Relaxed surfaces of Ba3PdBi2 (Pnma)

Miller indices refer to the conventional cell with roughly a = 13.9 Å, b = 5.0 Å, c = 13.5 Å. A slab's termination, or an adsorbate's site, needn't be the most stable one. Unless it was free, the lattice is the bulk crystal's, which may come from another functional.

A (101) slab (24 Ba, 16 Bi and 8 Pd atoms), relaxed in r2SCAN+rVV10:
48
Lattice="4.9884 0 0 0 18.959 0 0 0 34.2463" pbc="T T F"
Ba 1.247 5.189 8.004
Ba 3.741 0.952 8.502
Ba 1.247 9.639 9.375
Bi 3.741 7.001 9.603
Pd 3.741 4.105 9.947
Bi 3.741 16.918 10.032
Bi 1.247 2.562 10.214
Bi 3.741 11.706 10.641
Ba 1.247 14.378 10.563
Ba 1.247 5.665 11.855
Ba 1.247 18.221 12.021
Pd 1.247 11.133 12.157
Pd 3.741 15.967 12.663
Ba 3.741 2.504 12.958
Ba 3.741 9.05 13.021
Ba 3.741 12.853 13.873
Bi 1.247 15.391 14.082
Bi 3.741 5.653 14.403
Pd 1.247 4.097 14.789
Bi 1.247 10.489 15.094
Bi 1.247 1.221 15.28
Ba 3.741 17.458 15.484
Ba 1.247 6.941 16.509
Ba 3.741 3.203 16.895
Ba 1.247 13.924 17.351
Ba 3.741 10.185 17.738
Ba 1.247 18.627 18.763
Bi 3.741 15.905 18.967
Bi 3.741 6.637 19.153
Pd 3.741 13.029 19.458
Bi 1.247 11.473 19.843
Bi 3.741 1.735 20.164
Ba 1.247 4.273 20.374
Ba 1.247 8.076 21.225
Ba 1.247 14.622 21.289
Pd 1.247 1.159 21.583
Pd 3.741 5.994 22.089
Ba 3.741 17.864 22.225
Ba 3.741 11.461 22.391
Bi 1.247 5.42 23.605
Ba 3.741 2.748 23.683
Bi 3.741 14.564 24.032
Bi 1.247 0.208 24.214
Pd 1.247 13.022 24.3
Bi 1.247 10.125 24.643
Ba 3.741 7.487 24.871
Ba 1.247 16.174 25.744
Ba 3.741 11.937 26.242

A (013) slab (48 Ba, 32 Bi and 16 Pd atoms), relaxed in r2SCAN+rVV10:
96
Lattice="13.7262 0 0 0 19.8743 0 0 0 27.1015" pbc="T T F"
Ba 10.486 5.353 7.61
Ba 10.103 15.29 7.61
Bi 11.049 8.622 8.032
Bi 9.54 18.559 8.032
Bi 7.065 5.168 8.097
Ba 5.84 8.5 8.116
Bi 13.524 15.106 8.097
Ba 1.023 18.438 8.116
Ba 7.504 1.622 8.384
Ba 13.085 11.559 8.384
Pd 1.678 1.689 8.641
Pd 5.185 11.626 8.641
Ba 3.772 3.905 9.004
Bi 0.16 4.022 8.962
Ba 0.612 7.437 8.999
Ba 3.092 13.843 9.004
Bi 6.703 13.959 8.962
Ba 6.251 17.374 8.999
Ba 11.845 1.128 9.179
Pd 8.637 7.548 9.156
Ba 8.744 11.066 9.179
Pd 11.952 17.485 9.156
Bi 4.017 0.243 9.254
Bi 2.846 10.18 9.254
Pd 1.624 5.225 11.27
Bi 7.176 8.805 11.346
Pd 5.239 15.163 11.27
Bi 13.413 18.742 11.346
Bi 9.404 2.205 11.429
Bi 11.186 12.142 11.429
Ba 7.589 5.304 11.538
Ba 13.001 15.241 11.538
Ba 1.503 1.887 11.638
Ba 10.664 8.602 11.553
Ba 5.361 11.824 11.638
Ba 9.925 18.539 11.553
Ba 3.794 7.674 12.145
Ba 3.069 17.612 12.145
Ba 12.068 4.605 12.189
Ba 8.521 14.543 12.189
Ba 6.016 1.127 12.332
Ba 0.847 11.064 12.332
Pd 11.937 1.2 12.49
Bi 0.301 7.586 12.453
Pd 8.652 11.137 12.49
Bi 6.562 17.523 12.453
Bi 4.077 4.165 12.575
Bi 2.786 14.102 12.575
Bi 9.649 6.01 14.527
Bi 10.94 15.947 14.527
Bi 13.425 2.589 14.649
Pd 1.789 8.975 14.611
Bi 7.164 12.526 14.649
Pd 5.074 18.913 14.611
Ba 7.711 9.048 14.769
Ba 12.879 18.985 14.769
Ba 1.658 5.57 14.912
Ba 5.205 15.507 14.912
Ba 9.932 2.501 14.957
Ba 10.657 12.438 14.957
Ba 3.062 1.573 15.548
Ba 12.224 8.288 15.464
Ba 3.801 11.511 15.548
Ba 8.366 18.225 15.464
Ba 6.138 4.871 15.563
Ba 0.725 14.809 15.563
Bi 4.323 7.97 15.673
Bi 2.54 17.907 15.673
Bi 6.55 1.37 15.755
Pd 12.102 4.95 15.831
Bi 0.313 11.307 15.755
Pd 8.487 14.887 15.831
Bi 9.709 9.932 17.847
Bi 10.88 19.869 17.847
Pd 5.089 2.627 17.946
Ba 1.881 9.047 17.922
Pd 1.774 12.565 17.946
Ba 4.982 18.984 17.922
Ba 13.114 2.738 18.103
Bi 13.566 6.153 18.139
Ba 9.955 6.27 18.098
Ba 7.475 12.675 18.103
Bi 7.023 16.09 18.139
Ba 10.635 16.207 18.098
Pd 12.048 8.486 18.461
Pd 8.541 18.423 18.461
Ba 6.222 8.553 18.717
Ba 0.641 18.491 18.717
Ba 7.886 1.675 18.985
Bi 6.661 5.007 19.004
Ba 12.703 11.612 18.985
Bi 0.202 14.944 19.004
Bi 2.677 1.553 19.069
Bi 4.186 11.491 19.069
Ba 3.24 4.822 19.492
Ba 3.623 14.759 19.492

A (201) slab (24 Ba, 16 Bi and 8 Pd atoms), relaxed in r2SCAN+rVV10 with the first 16 atoms held:
48
Lattice="4.9884 0 0 0 29.5389 0 0 0 27.8279" pbc="T T F"
Ba 1.247 21.28 11.799
Ba 3.741 24.875 11.925
Bi 3.741 13.001 12.365
Bi 1.247 26.941 13.411
Ba 1.247 15.068 13.851
Ba 3.741 18.663 13.977
Ba 1.247 11.145 14.231
Ba 1.247 6.27 14.289
Bi 3.741 22.109 14.268
Ba 1.247 1.405 14.432
Bi 3.741 8.642 14.952
Pd 1.247 20.776 15.183
Bi 3.741 3.802 15.288
Pd 3.741 13.338 15.285
Ba 1.247 24.001 15.844
Ba 3.741 27.522 16.009
Ba 3.741 7.177 8.127
Bi 3.741 10.468 8.112
Ba 1.247 29.064 8.23
Ba 1.247 19.515 8.322
Ba 1.247 24.225 8.256
Bi 3.741 26.642 8.792
Pd 1.247 9.254 9.166
Bi 3.741 21.819 9.248
Ba 1.247 12.287 9.637
Pd 3.741 1.556 9.687
Ba 3.741 15.857 10.085
Pd 1.247 26.605 10.447
Pd 3.741 19.196 10.535
Bi 1.247 6.698 10.565
Bi 1.247 1.777 10.762
Ba 3.741 4.202 11.336
Bi 1.247 17.819 11.341
Ba 3.741 9.135 11.427
Ba 3.741 28.721 11.611
Pd 1.247 8.604 16.48
Bi 1.247 18.234 16.521
Pd 3.741 1.237 16.685
Bi 1.247 13.333 16.912
Ba 3.741 20.711 17.437
Ba 3.741 15.74 17.49
Bi 1.247 29.382 17.641
Ba 1.247 3.132 17.791
Ba 3.741 6.7 17.797
Ba 3.741 10.81 17.917
Bi 3.741 24.572 18.305
Bi 1.247 8.501 19.237
Ba 1.247 26.43 19.624

A (100) slab (12 Ba, 8 Bi and 4 Pd atoms), relaxed in r2SCAN+rVV10 with the first 9 atoms held:
24
Lattice="4.9884 0 0 0 13.078 0 0 0 28.4083" pbc="T T F"
Bi 1.247 10.544 11.758
Bi 3.741 2.534 12.216
Ba 1.247 4.942 12.732
Pd 1.247 1.779 13.645
Ba 3.741 12.426 13.56
Bi 3.741 6.663 14.763
Ba 1.247 9.184 15.118
Ba 3.741 2.645 15.719
Bi 1.247 0.124 16.074
Bi 3.741 12.723 8.005
Ba 1.247 10.192 8.236
Ba 3.741 4.031 8.788
Bi 1.247 6.29 9.385
Ba 1.247 0.673 10.334
Pd 3.741 11.272 10.364
Ba 3.741 8.1 11.195
Ba 1.247 5.892 17.144
Pd 3.741 8.266 17.241
Ba 3.741 11.346 17.969
Bi 1.247 8.995 18.732
Bi 3.741 3.898 19.243
Ba 1.247 1.604 19.535
Pd 1.247 4.696 19.948
Ba 3.741 7.155 20.353
